Relaxed structures from a DFT study of the ligand transfer F* + Sn(acac)2 → acac* + SnF(acac), which hands acac to a top Al atom (originally bonded to 2 O and 2 F) on amorphous Al2O3 with 7.2 F per nm²

They can include metastable forms and reference structures, such as a clean host or a free molecule. Learned potentials proposed many of the starting structures, and made any amorphous part.

A slab (Al36C10F8H20O57Sn), relaxed in r2SCAN+rVV10 with the first 52 atoms held:
132
Lattice="10.3634 0 0 -0.0736 10.699 0 0 0 30" pbc="T T F"
H 0.559 4.656 6
H 9.607 0.713 6.199
H 5.632 10.403 6.731
O 0.467 5.129 6.829
O 9.748 10.666 6.761
H 9.216 6.821 7.071
O 5.081 10.394 7.52
H 5.85 3.325 7.611
H 1.074 0.032 7.696
O 8.667 6.339 7.703
O 9.895 2.857 7.856
O 7.309 9.059 7.923
O 7.394 1.112 8.008
O 5.21 2.731 8.013
O 2.407 3.369 8.13
Al 9.449 4.684 8.081
Al 1.776 5.05 8.104
O 2.843 6.349 8.106
Al 8.641 10.293 8.097
O 1.708 0.529 8.281
Al 1.059 2.227 8.485
Al 5.694 1.061 8.626
O 7.882 4.029 8.639
O 9.609 8.793 8.656
Al 8.473 2.212 8.85
Al 5.698 9.097 8.78
Al 8.071 7.672 8.858
O 3.776 9.044 9.201
Al 3.864 3.176 9.336
O 0.419 4.942 9.326
O 9.387 0.712 9.424
Al 3.141 7.388 9.432
O 4.031 1.361 9.509
O 6.329 7.542 9.528
Al 2.936 10.63 9.5
O 5.972 10.427 9.972
Al 6.879 4.149 10.114
O 0.801 2.328 10.245
O 5.134 4.168 10.174
Al 10.305 8.272 10.16
O 1.593 7.613 10.329
O 9.011 7.104 10.36
O 7.605 2.534 10.503
O 2.728 4.054 10.619
Al 0.226 0.58 10.739
O 4.096 6.629 10.674
Al 0.954 4.024 10.781
O 1.936 10.629 10.955
O 7.274 5.504 11.122
Al 5.875 6.843 11.183
O 9.971 9.604 11.252
Al 4.009 4.947 11.604
Al 5.915 10.093 11.642
Al 8.881 5.886 11.702
O 10.037 4.476 11.905
Al 1.982 7.362 12.041
Al 8.074 1.851 12.08
O 9.789 1.304 12.217
O 6.318 8.447 12.232
O 2.378 5.772 12.434
O 4.426 10.585 12.523
O 6.946 0.563 12.559
O 5.292 5.865 12.575
O 0.332 7.542 12.742
Al 2.597 10.462 12.684
O 2.803 8.581 13.049
Al 10.029 9.215 12.953
O 2.352 1.578 13.143
O 8.019 3.183 13.219
O 3.723 3.946 13.161
Al 0.639 1.345 13.54
O 8.748 5.895 13.508
O 0.894 10.3 13.604
Al 9.57 4.159 13.766
Al 5.507 0.526 13.881
O 8.72 8.763 13.929
Al 2.467 4.948 14.026
Al 7.011 8.584 13.968
O 5.477 2.261 14.118
Al 3.65 2.447 14.066
Al 5.269 5.916 14.287
Al 10.191 6.731 14.294
O 0.71 5.155 14.384
O 10.312 2.536 14.576
Al 6.933 3.138 14.628
Al 2.899 7.9 14.701
O 3.561 6.256 14.79
O 6.525 7.112 14.8
F 3.902 0.735 14.864
O 6.336 10.048 14.859
O 6.213 4.68 15.101
F 1.21 7.669 15.169
F 2.739 3.445 15.251
O 8.644 4.224 15.46
Al 7.667 5.789 15.52
O 7.708 1.822 15.664
F 3.674 8.907 15.739
F 9.196 6.795 15.768
Al 9.256 2.656 16.004
Al 7.136 0.222 16.265
F 8.505 10.144 16.684
O 7.345 6.016 17.307
F 6.003 0.708 17.387
F 9.884 2.395 17.501
H 5.974 3.691 17.466
O 6.571 8.671 17.741
H 4.342 9.884 17.854
C 6.26 5.746 17.968
C 5.492 8.111 18.13
C 5.345 6.72 18.324
Sn 8.666 8.327 18.35
C 6.053 4.32 18.356
H 3.394 8.477 18.425
C 4.346 9.002 18.486
H 4.43 6.39 18.797
H 6.937 3.982 18.903
H 5.163 4.177 18.966
O 8.276 10.16 19.411
H 4.5 9.334 19.518
H 6.492 1.403 19.686
O 7.807 7.465 20.168
C 7.431 10.387 20.336
H 8.043 1.74 20.443
C 7.144 1.128 20.522
C 7.063 8.03 21.039
C 6.831 9.404 21.137
H 5.756 6.413 21.447
H 6.628 1.318 21.461
H 6.151 9.741 21.907
C 6.4 7.095 22.007
H 7.163 6.485 22.493
H 5.811 7.616 22.759

A slab (Al36C10F8H20O57Sn), relaxed in r2SCAN+rVV10 with the first 52 atoms held:
132
Lattice="10.3634 0 0 -0.0736 10.699 0 0 0 30" pbc="T T F"
H 0.559 4.656 6
H 9.607 0.713 6.199
H 5.632 10.403 6.731
O 0.467 5.129 6.829
O 9.748 10.666 6.761
H 9.216 6.821 7.071
O 5.081 10.394 7.52
H 5.85 3.325 7.611
H 1.074 0.032 7.696
O 8.667 6.339 7.703
O 9.895 2.857 7.856
O 7.309 9.059 7.923
O 7.394 1.112 8.008
O 5.21 2.731 8.013
O 2.407 3.369 8.13
Al 9.449 4.684 8.081
Al 1.776 5.05 8.104
O 2.843 6.349 8.106
Al 8.641 10.293 8.097
O 1.708 0.529 8.281
Al 1.059 2.227 8.485
Al 5.694 1.061 8.626
O 7.882 4.029 8.639
O 9.609 8.793 8.656
Al 8.473 2.212 8.85
Al 5.698 9.097 8.78
Al 8.071 7.672 8.858
O 3.776 9.044 9.201
Al 3.864 3.176 9.336
O 0.419 4.942 9.326
O 9.387 0.712 9.424
Al 3.141 7.388 9.432
O 4.031 1.361 9.509
O 6.329 7.542 9.528
Al 2.936 10.63 9.5
O 5.972 10.427 9.972
Al 6.879 4.149 10.114
O 0.801 2.328 10.245
O 5.134 4.168 10.174
Al 10.305 8.272 10.16
O 1.593 7.613 10.329
O 9.011 7.104 10.36
O 7.605 2.534 10.503
O 2.728 4.054 10.619
Al 0.226 0.58 10.739
O 4.096 6.629 10.674
Al 0.954 4.024 10.781
O 1.936 10.629 10.955
O 7.274 5.504 11.122
Al 5.875 6.843 11.183
O 9.971 9.604 11.252
Al 4.009 4.947 11.604
Al 5.96 10.061 11.631
Al 8.888 5.884 11.683
O 10.046 4.479 11.907
Al 1.98 7.414 12.048
Al 8.088 1.857 12.077
O 9.804 1.32 12.218
O 6.367 8.403 12.226
O 2.358 5.794 12.345
O 6.999 0.529 12.537
O 4.463 10.541 12.473
O 5.266 5.826 12.58
O 0.34 7.554 12.723
Al 2.628 10.484 12.693
Al 10.048 9.219 12.953
O 2.782 8.621 13.102
O 2.389 1.569 13.187
O 8.005 3.196 13.204
O 3.575 4.001 13.401
Al 0.654 1.381 13.55
O 8.704 5.908 13.46
O 0.871 10.329 13.613
Al 9.529 4.223 13.768
Al 5.541 0.475 13.851
O 5.469 2.221 14.04
Al 2.339 5.142 13.963
Al 7.044 8.478 13.962
O 8.796 8.564 13.954
Al 3.655 2.412 14.191
Al 5.157 5.888 14.299
Al 9.988 6.883 14.307
O 0.632 5.276 14.418
O 10.326 2.611 14.557
Al 6.9 3.122 14.598
F 3.99 0.558 14.813
O 3.454 6.36 14.768
O 6.452 7.065 14.836
Al 2.784 8.007 14.792
O 6.437 9.984 14.789
O 6.114 4.635 15.072
F 1.068 7.786 15.181
O 8.556 4.222 15.459
O 7.719 1.796 15.595
Al 7.511 5.726 15.647
F 3.036 2.943 15.692
F 9.028 6.74 15.844
F 3.53 8.907 15.941
Al 9.24 2.67 15.972
Al 7.373 0.135 16.139
F 8.804 10.165 16.394
H 1.517 6.454 17.213
H 6.081 8.213 17.218
O 7.006 5.657 17.391
F 6.38 0.202 17.47
F 9.863 2.422 17.475
H 7.832 8.176 17.46
Sn 5.186 3.181 17.617
O 4.015 4.963 17.665
H 3.016 7.216 17.787
C 6.871 7.975 17.94
C 2.249 6.481 18.026
C 2.85 5.117 18.179
C 6.754 6.535 18.304
O 3.635 2.316 18.765
C 2.102 4.132 18.827
H 6.751 8.636 18.793
H 1.708 6.779 18.924
H 1.277 1.093 18.984
C 2.493 2.812 19.063
H 1.11 4.412 19.152
O 6.03 3.836 19.505
C 6.379 6.198 19.601
C 1.547 1.858 19.715
H 0.635 2.343 20.054
C 6.115 4.93 20.143
H 6.295 7.029 20.287
H 2.051 1.357 20.543
C 5.891 4.817 21.624
H 4.874 4.456 21.797
H 6.566 4.059 22.024
H 6.039 5.757 22.151

A slab (Al36C10F8H20O57Sn), relaxed in r2SCAN+rVV10 with the first 52 atoms held:
132
Lattice="10.3634 0 0 -0.0736 10.699 0 0 0 30" pbc="T T F"
H 0.559 4.656 6
H 9.607 0.713 6.199
H 5.632 10.403 6.731
O 0.467 5.129 6.829
O 9.748 10.666 6.761
H 9.216 6.821 7.071
O 5.081 10.394 7.52
H 5.85 3.325 7.611
H 1.074 0.032 7.696
O 8.667 6.339 7.703
O 9.895 2.857 7.856
O 7.309 9.059 7.923
O 7.394 1.112 8.008
O 5.21 2.731 8.013
O 2.407 3.369 8.13
Al 9.449 4.684 8.081
Al 1.776 5.05 8.104
O 2.843 6.349 8.106
Al 8.641 10.293 8.097
O 1.708 0.529 8.281
Al 1.059 2.227 8.485
Al 5.694 1.061 8.626
O 7.882 4.029 8.639
O 9.609 8.793 8.656
Al 8.473 2.212 8.85
Al 5.698 9.097 8.78
Al 8.071 7.672 8.858
O 3.776 9.044 9.201
Al 3.864 3.176 9.336
O 0.419 4.942 9.326
O 9.387 0.712 9.424
Al 3.141 7.388 9.432
O 4.031 1.361 9.509
O 6.329 7.542 9.528
Al 2.936 10.63 9.5
O 5.972 10.427 9.972
Al 6.879 4.149 10.114
O 0.801 2.328 10.245
O 5.134 4.168 10.174
Al 10.305 8.272 10.16
O 1.593 7.613 10.329
O 9.011 7.104 10.36
O 7.605 2.534 10.503
O 2.728 4.054 10.619
Al 0.226 0.58 10.739
O 4.096 6.629 10.674
Al 0.954 4.024 10.781
O 1.936 10.629 10.955
O 7.274 5.504 11.122
Al 5.875 6.843 11.183
O 9.971 9.604 11.252
Al 4.009 4.947 11.604
Al 8.878 5.884 11.695
Al 5.931 10.139 11.658
O 10.053 4.511 11.894
Al 8.108 1.866 12.071
Al 1.962 7.381 12.062
O 6.347 8.445 12.186
O 9.801 1.25 12.263
O 2.363 5.788 12.447
O 6.986 0.589 12.561
O 5.296 5.865 12.569
O 4.45 10.593 12.567
Al 2.617 10.458 12.678
O 0.292 7.6 12.816
O 2.861 8.552 13.046
Al 10.024 9.272 12.957
O 3.719 3.946 13.148
O 2.364 1.534 13.23
O 8.041 3.234 13.164
O 8.794 5.944 13.506
O 0.983 10.231 13.539
Al 0.626 1.266 13.666
Al 9.604 4.186 13.733
Al 6.946 8.537 13.898
Al 5.5 0.529 13.967
Al 2.494 4.949 14.035
O 8.614 9.217 13.999
O 5.488 2.278 14.075
Al 3.665 2.452 14.075
Al 5.294 5.875 14.278
Al 10.28 6.693 14.346
O 0.06 2.712 14.439
O 0.759 5.17 14.415
Al 6.97 3.118 14.582
Al 2.959 7.903 14.71
O 3.604 6.246 14.8
O 6.567 7.077 14.763
O 6.383 10 14.771
F 3.969 0.771 14.969
O 6.24 4.65 15.086
F 1.271 7.668 15.198
F 9.874 0.484 15.258
F 2.804 3.476 15.278
Al 8.057 10.601 15.266
O 7.785 1.699 15.452
O 8.651 4.18 15.452
Al 7.689 5.756 15.543
F 9.203 6.87 15.73
Al 9.344 2.555 15.849
F 3.728 8.904 15.756
F 8.189 9.797 16.76
H 4.669 5.375 17.292
O 7.381 6.038 17.292
F 9.959 2.361 17.375
H 5.728 4.032 17.662
C 5.365 4.987 18.042
C 6.504 5.949 18.213
Sn 9.789 9.639 18.476
H 8.175 3.143 18.94
O 8.439 8.037 18.888
O 8.457 0.463 19.019
H 4.818 4.837 18.97
H 6.719 2.269 19.41
C 6.549 6.73 19.369
C 7.453 7.769 19.644
C 7.715 2.561 19.745
C 8.551 1.336 19.948
H 5.759 6.572 20.09
H 7.648 3.181 20.637
H 7.133 9.639 20.599
O 10.215 9.776 20.674
C 7.245 8.591 20.882
C 9.338 1.212 21.097
C 10.111 0.089 21.423
H 6.371 8.271 21.445
H 8.136 8.527 21.508
H 9.305 2.022 21.811
H 1.398 10.493 22.634
C 0.413 0.021 22.768
H 0.3 0.941 23.338
H 10.269 9.893 23.334

A slab (Al36C5F7H13O55), relaxed in r2SCAN+rVV10 with the first 52 atoms held:
116
Lattice="10.3634 0 0 -0.0736 10.699 0 0 0 30" pbc="T T F"
H 0.559 4.656 6
H 9.607 0.713 6.199
H 5.632 10.403 6.731
O 0.467 5.129 6.829
O 9.748 10.666 6.761
H 9.216 6.821 7.071
O 5.081 10.394 7.52
H 5.85 3.325 7.611
H 1.074 0.032 7.696
O 8.667 6.339 7.703
O 9.895 2.857 7.856
O 7.309 9.059 7.923
O 7.394 1.112 8.008
O 5.21 2.731 8.013
O 2.407 3.369 8.13
Al 9.449 4.684 8.081
Al 1.776 5.05 8.104
O 2.843 6.349 8.106
Al 8.641 10.293 8.097
O 1.708 0.529 8.281
Al 1.059 2.227 8.485
Al 5.694 1.061 8.626
O 7.882 4.029 8.639
O 9.609 8.793 8.656
Al 8.473 2.212 8.85
Al 5.698 9.097 8.78
Al 8.071 7.672 8.858
O 3.776 9.044 9.201
Al 3.864 3.176 9.336
O 0.419 4.942 9.326
O 9.387 0.712 9.424
Al 3.141 7.388 9.432
O 4.031 1.361 9.509
O 6.329 7.542 9.528
Al 2.936 10.63 9.5
O 5.972 10.427 9.972
Al 6.879 4.149 10.114
O 0.801 2.328 10.245
O 5.134 4.168 10.174
Al 10.305 8.272 10.16
O 1.593 7.613 10.329
O 9.011 7.104 10.36
O 7.605 2.534 10.503
O 2.728 4.054 10.619
Al 0.226 0.58 10.739
O 4.096 6.629 10.674
Al 0.954 4.024 10.781
O 1.936 10.629 10.955
O 7.274 5.504 11.122
Al 5.875 6.843 11.183
O 9.971 9.604 11.252
Al 4.009 4.947 11.604
Al 5.908 10.127 11.648
Al 8.891 5.879 11.677
O 10.051 4.502 11.91
Al 1.997 7.351 12.041
Al 8.101 1.865 12.078
O 9.795 1.271 12.249
O 6.323 8.454 12.192
O 2.377 5.755 12.424
O 6.966 0.578 12.555
O 5.289 5.874 12.578
O 4.439 10.584 12.577
O 0.339 7.518 12.718
Al 2.59 10.463 12.693
Al 10.045 9.193 12.939
O 2.833 8.554 13.059
O 8.008 3.244 13.158
O 3.716 3.961 13.185
O 2.332 1.529 13.273
O 8.704 5.913 13.492
O 0.943 10.23 13.556
Al 0.565 1.265 13.695
Al 9.622 4.123 13.77
Al 5.538 0.537 13.931
Al 7.019 8.53 13.877
O 8.751 8.584 13.894
Al 2.425 4.955 14.033
O 5.47 2.286 14.06
Al 3.639 2.453 14.095
Al 5.186 5.902 14.287
Al 10.152 6.81 14.309
O 0.68 5.238 14.39
O 10.285 2.627 14.539
Al 6.93 3.151 14.564
Al 2.863 7.927 14.73
O 3.51 6.269 14.809
O 6.485 7.108 14.76
O 6.521 10.034 14.788
F 4.021 0.737 14.973
F 9.502 0.082 15.148
O 6.228 4.707 15.058
Al 7.725 5.778 15.071
F 1.156 7.737 15.186
F 2.728 3.481 15.266
O 8.649 4.275 15.425
O 7.702 1.881 15.546
Al 7.899 0.166 15.693
F 9.061 6.789 15.787
F 3.675 8.889 15.79
Al 9.249 2.736 16.159
F 0.122 2.054 17.057
O 7.75 10.575 17.403
H 5.325 9.52 17.698
O 8.306 3.037 17.799
C 6.879 0.236 18.232
C 7.414 2.733 18.62
C 5.864 9.834 18.599
C 6.717 1.493 18.776
H 6.439 8.971 18.942
H 6.005 4.208 19.224
H 5.143 10.127 19.357
H 5.916 1.551 19.501
H 7.697 4.643 19.536
C 6.976 3.83 19.557
H 6.846 3.463 20.575

A slab (Al36C10F8H20O57Sn), relaxed in r2SCAN+rVV10 with the first 52 atoms held:
132
Lattice="10.3634 0 0 -0.0736 10.699 0 0 0 30" pbc="T T F"
H 0.559 4.656 6
H 9.607 0.713 6.199
H 5.632 10.403 6.731
O 0.467 5.129 6.829
O 9.748 10.666 6.761
H 9.216 6.821 7.071
O 5.081 10.394 7.52
H 5.85 3.325 7.611
H 1.074 0.032 7.696
O 8.667 6.339 7.703
O 9.895 2.857 7.856
O 7.309 9.059 7.923
O 7.394 1.112 8.008
O 5.21 2.731 8.013
O 2.407 3.369 8.13
Al 9.449 4.684 8.081
Al 1.776 5.05 8.104
O 2.843 6.349 8.106
Al 8.641 10.293 8.097
O 1.708 0.529 8.281
Al 1.059 2.227 8.485
Al 5.694 1.061 8.626
O 7.882 4.029 8.639
O 9.609 8.793 8.656
Al 8.473 2.212 8.85
Al 5.698 9.097 8.78
Al 8.071 7.672 8.858
O 3.776 9.044 9.201
Al 3.864 3.176 9.336
O 0.419 4.942 9.326
O 9.387 0.712 9.424
Al 3.141 7.388 9.432
O 4.031 1.361 9.509
O 6.329 7.542 9.528
Al 2.936 10.63 9.5
O 5.972 10.427 9.972
Al 6.879 4.149 10.114
O 0.801 2.328 10.245
O 5.134 4.168 10.174
Al 10.305 8.272 10.16
O 1.593 7.613 10.329
O 9.011 7.104 10.36
O 7.605 2.534 10.503
O 2.728 4.054 10.619
Al 0.226 0.58 10.739
O 4.096 6.629 10.674
Al 0.954 4.024 10.781
O 1.936 10.629 10.955
O 7.274 5.504 11.122
Al 5.875 6.843 11.183
O 9.971 9.604 11.252
Al 4.009 4.947 11.604
Al 5.933 10.089 11.648
Al 8.873 5.917 11.695
O 10.04 4.55 11.887
Al 1.98 7.345 12.037
Al 8.108 1.847 12.083
O 6.363 8.428 12.236
O 9.799 1.237 12.279
O 2.369 5.746 12.412
O 4.451 10.568 12.55
O 6.971 0.553 12.559
O 5.302 5.854 12.572
O 0.318 7.528 12.691
Al 2.607 10.455 12.678
Al 10.054 9.214 12.928
O 2.849 8.535 13.039
O 8.006 3.207 13.18
O 3.717 3.965 13.209
O 2.386 1.508 13.284
O 8.68 5.922 13.526
O 0.973 10.209 13.527
Al 0.624 1.256 13.733
Al 9.592 4.238 13.709
Al 5.553 0.532 13.887
Al 2.394 4.967 14.02
Al 7.056 8.52 13.957
O 8.803 8.628 13.963
O 5.526 2.278 14.121
Al 3.68 2.449 14.111
O 0.127 2.839 14.321
Al 5.218 5.897 14.266
Al 10.093 6.888 14.297
O 0.673 5.344 14.42
Al 7.014 3.115 14.662
Al 2.842 7.927 14.707
O 3.522 6.273 14.789
O 6.512 7.064 14.832
O 6.41 9.995 14.816
F 4.033 0.733 14.964
O 6.137 4.662 15.199
F 1.142 7.797 15.176
F 2.758 3.484 15.306
F 10.237 0.793 15.391
O 8.595 4.13 15.392
Al 7.712 5.726 15.408
O 7.816 1.738 15.601
Al 9.486 2.458 15.777
F 9.096 6.806 15.806
F 3.612 8.876 15.814
Al 7.309 0.145 16.165
F 8.28 9.839 16.962
H 10.002 5.129 17.219
O 6.023 0.659 17.267
F 10.026 2.671 17.346
O 4.851 3.072 17.413
Sn 5.033 5.203 17.406
O 7.331 5.541 17.385
H 5.073 8.866 17.483
H 2.261 3.691 17.59
C 5.044 0.221 17.956
C 3.917 2.432 18.028
H 9.741 6.659 18.048
C 9.626 5.577 18.137
C 3.998 1.066 18.323
C 8.185 5.258 18.339
C 5.003 9.488 18.377
C 2.693 3.184 18.455
H 3.161 0.629 18.848
H 1.927 2.533 18.87
H 4.119 9.201 18.942
H 10.208 5.209 18.977
H 5.904 9.32 18.974
H 2.972 3.934 19.202
O 5.451 4.809 19.497
C 7.82 4.694 19.557
C 6.537 4.466 20.065
H 8.642 4.42 20.201
H 5.912 2.818 21.225
C 6.38 3.792 21.393
H 7.327 3.647 21.907
H 5.698 4.371 22.017

A slab (Al36C10F8H20O57Sn), relaxed in r2SCAN+rVV10 with the first 52 atoms held:
132
Lattice="10.3634 0 0 -0.0736 10.699 0 0 0 30" pbc="T T F"
H 0.559 4.656 6
H 9.607 0.713 6.199
H 5.632 10.403 6.731
O 0.467 5.129 6.829
O 9.748 10.666 6.761
H 9.216 6.821 7.071
O 5.081 10.394 7.52
H 5.85 3.325 7.611
H 1.074 0.032 7.696
O 8.667 6.339 7.703
O 9.895 2.857 7.856
O 7.309 9.059 7.923
O 7.394 1.112 8.008
O 5.21 2.731 8.013
O 2.407 3.369 8.13
Al 9.449 4.684 8.081
Al 1.776 5.05 8.104
O 2.843 6.349 8.106
Al 8.641 10.293 8.097
O 1.708 0.529 8.281
Al 1.059 2.227 8.485
Al 5.694 1.061 8.626
O 7.882 4.029 8.639
O 9.609 8.793 8.656
Al 8.473 2.212 8.85
Al 5.698 9.097 8.78
Al 8.071 7.672 8.858
O 3.776 9.044 9.201
Al 3.864 3.176 9.336
O 0.419 4.942 9.326
O 9.387 0.712 9.424
Al 3.141 7.388 9.432
O 4.031 1.361 9.509
O 6.329 7.542 9.528
Al 2.936 10.63 9.5
O 5.972 10.427 9.972
Al 6.879 4.149 10.114
O 0.801 2.328 10.245
O 5.134 4.168 10.174
Al 10.305 8.272 10.16
O 1.593 7.613 10.329
O 9.011 7.104 10.36
O 7.605 2.534 10.503
O 2.728 4.054 10.619
Al 0.226 0.58 10.739
O 4.096 6.629 10.674
Al 0.954 4.024 10.781
O 1.936 10.629 10.955
O 7.274 5.504 11.122
Al 5.875 6.843 11.183
O 9.971 9.604 11.252
Al 4.009 4.947 11.604
Al 5.929 10.099 11.647
Al 8.884 5.883 11.703
O 10.043 4.483 11.909
Al 1.975 7.36 12.042
Al 8.095 1.86 12.073
O 9.805 1.297 12.225
O 6.351 8.439 12.21
O 2.369 5.772 12.428
O 6.987 0.556 12.543
O 5.289 5.871 12.575
O 4.456 10.565 12.573
O 0.326 7.536 12.735
Al 2.613 10.448 12.683
O 2.806 8.576 13.048
Al 10.045 9.209 12.952
O 2.386 1.538 13.199
O 8.03 3.188 13.211
O 3.695 3.967 13.165
O 8.732 5.903 13.511
Al 0.649 1.328 13.563
O 0.911 10.284 13.593
Al 9.575 4.173 13.787
Al 5.569 0.55 13.899
Al 7.045 8.533 13.918
O 5.484 2.303 13.96
Al 2.444 4.968 14.031
O 8.765 8.714 13.971
Al 3.674 2.464 14.059
Al 5.24 5.933 14.283
Al 10.152 6.766 14.311
O 0.696 5.193 14.401
O 10.319 2.572 14.538
Al 6.892 3.186 14.581
Al 2.87 7.927 14.716
O 3.54 6.284 14.797
O 6.512 7.116 14.797
O 6.482 10.041 14.803
F 4.041 0.802 14.964
O 6.175 4.697 15.093
F 1.179 7.707 15.172
F 2.761 3.45 15.265
O 8.611 4.184 15.457
Al 7.646 5.773 15.534
O 7.498 1.881 15.68
F 3.638 8.949 15.75
F 9.369 0.364 15.799
F 9.173 6.765 15.804
Al 9.193 2.511 15.921
Al 7.648 0.141 15.975
H 5.441 7.919 17.008
H 5.051 2.033 17.175
O 7.258 6.012 17.315
F 9.815 2.552 17.473
F 7.262 10.269 17.494
C 6.053 6.05 17.834
C 5.446 7.398 17.967
C 5.1 2.407 18.204
O 7.229 3.4 18.191
C 5.979 3.617 18.212
C 5.394 4.904 18.222
H 4.435 7.363 18.368
H 4.082 2.628 18.519
H 4.348 4.981 18.486
H 6.089 7.995 18.622
H 5.539 1.61 18.804
Sn 8.957 4.633 18.773
O 9.019 3.053 20.25
O 7.65 5.517 20.275
H 7.937 0.641 20.576
C 8.06 2.701 21.01
H 5.213 6.16 21.006
C 6.913 4.9 21.115
C 7.025 3.545 21.439
C 8.091 1.272 21.456
H 9.082 1.033 21.843
C 5.865 5.742 21.777
H 6.3 3.135 22.128
H 7.333 1.048 22.203
H 6.349 6.584 22.274
H 5.269 5.185 22.497

A slab (Al36C10F8H20O57Sn), relaxed in r2SCAN+rVV10 with the first 52 atoms held:
132
Lattice="10.3634 0 0 -0.0736 10.699 0 0 0 30" pbc="T T F"
H 0.559 4.656 6
H 9.607 0.713 6.199
H 5.632 10.403 6.731
O 0.467 5.129 6.829
O 9.748 10.666 6.761
H 9.216 6.821 7.071
O 5.081 10.394 7.52
H 5.85 3.325 7.611
H 1.074 0.032 7.696
O 8.667 6.339 7.703
O 9.895 2.857 7.856
O 7.309 9.059 7.923
O 7.394 1.112 8.008
O 5.21 2.731 8.013
O 2.407 3.369 8.13
Al 9.449 4.684 8.081
Al 1.776 5.05 8.104
O 2.843 6.349 8.106
Al 8.641 10.293 8.097
O 1.708 0.529 8.281
Al 1.059 2.227 8.485
Al 5.694 1.061 8.626
O 7.882 4.029 8.639
O 9.609 8.793 8.656
Al 8.473 2.212 8.85
Al 5.698 9.097 8.78
Al 8.071 7.672 8.858
O 3.776 9.044 9.201
Al 3.864 3.176 9.336
O 0.419 4.942 9.326
O 9.387 0.712 9.424
Al 3.141 7.388 9.432
O 4.031 1.361 9.509
O 6.329 7.542 9.528
Al 2.936 10.63 9.5
O 5.972 10.427 9.972
Al 6.879 4.149 10.114
O 0.801 2.328 10.245
O 5.134 4.168 10.174
Al 10.305 8.272 10.16
O 1.593 7.613 10.329
O 9.011 7.104 10.36
O 7.605 2.534 10.503
O 2.728 4.054 10.619
Al 0.226 0.58 10.739
O 4.096 6.629 10.674
Al 0.954 4.024 10.781
O 1.936 10.629 10.955
O 7.274 5.504 11.122
Al 5.875 6.843 11.183
O 9.971 9.604 11.252
Al 4.009 4.947 11.604
Al 5.923 10.095 11.646
Al 8.882 5.908 11.672
O 10.042 4.545 11.886
Al 1.976 7.338 12.04
Al 8.11 1.838 12.078
O 6.373 8.448 12.23
O 9.799 1.231 12.28
O 2.36 5.737 12.408
O 6.962 0.557 12.56
O 5.291 5.865 12.573
O 4.442 10.568 12.551
O 0.315 7.525 12.703
Al 2.596 10.45 12.685
Al 10.05 9.209 12.931
O 2.834 8.529 13.048
O 8.031 3.19 13.178
O 3.709 3.954 13.196
O 2.368 1.5 13.283
O 8.689 5.929 13.496
O 0.963 10.202 13.543
Al 0.607 1.247 13.747
Al 9.634 4.221 13.709
Al 5.54 0.539 13.885
Al 2.402 4.96 14.025
Al 7.054 8.572 13.959
O 8.81 8.616 13.984
O 5.511 2.28 14.135
Al 3.658 2.449 14.11
O 0.141 2.83 14.347
Al 5.198 5.897 14.281
Al 10.107 6.901 14.329
O 0.674 5.352 14.404
Al 7.008 3.132 14.638
Al 2.842 7.899 14.714
O 3.514 6.262 14.778
O 6.506 7.099 14.77
O 6.408 10.034 14.838
F 4.012 0.736 14.96
O 6.221 4.693 15.072
Al 7.727 5.732 15.085
F 1.144 7.81 15.205
F 2.758 3.478 15.304
F 10.149 0.787 15.375
O 8.611 4.154 15.372
O 7.74 1.792 15.672
F 3.737 8.902 15.696
Al 9.449 2.489 15.797
F 9.045 6.722 15.825
Al 7.189 0.213 16.247
H 5.566 3.35 16.968
F 8.203 9.976 17.062
H 1.845 4.812 17.239
O 5.782 0.461 17.339
H 0.754 6.175 17.332
F 9.99 2.671 17.363
H 0.997 0.05 17.581
O 3.27 6.975 17.609
C 5.099 1.453 17.827
C 5.747 2.802 17.898
C 1.428 5.553 17.925
Sn 4.891 8.369 17.866
H 6.825 2.72 18.037
C 3.788 1.341 18.247
C 2.966 0.196 18.322
O 3.282 9.69 18.282
C 1.494 0.377 18.5
H 3.304 2.272 18.508
C 2.526 6.402 18.48
H 1.203 1.408 18.68
H 5.312 3.394 18.703
H 0.853 5.042 18.694
H 1.062 10.421 19.296
C 2.678 6.52 19.867
O 4.626 7.885 19.968
H 1.959 5.997 20.481
C 3.677 7.24 20.528
C 3.689 7.275 22.028
H 4.661 6.931 22.386
H 3.58 8.31 22.357
H 2.899 6.671 22.468
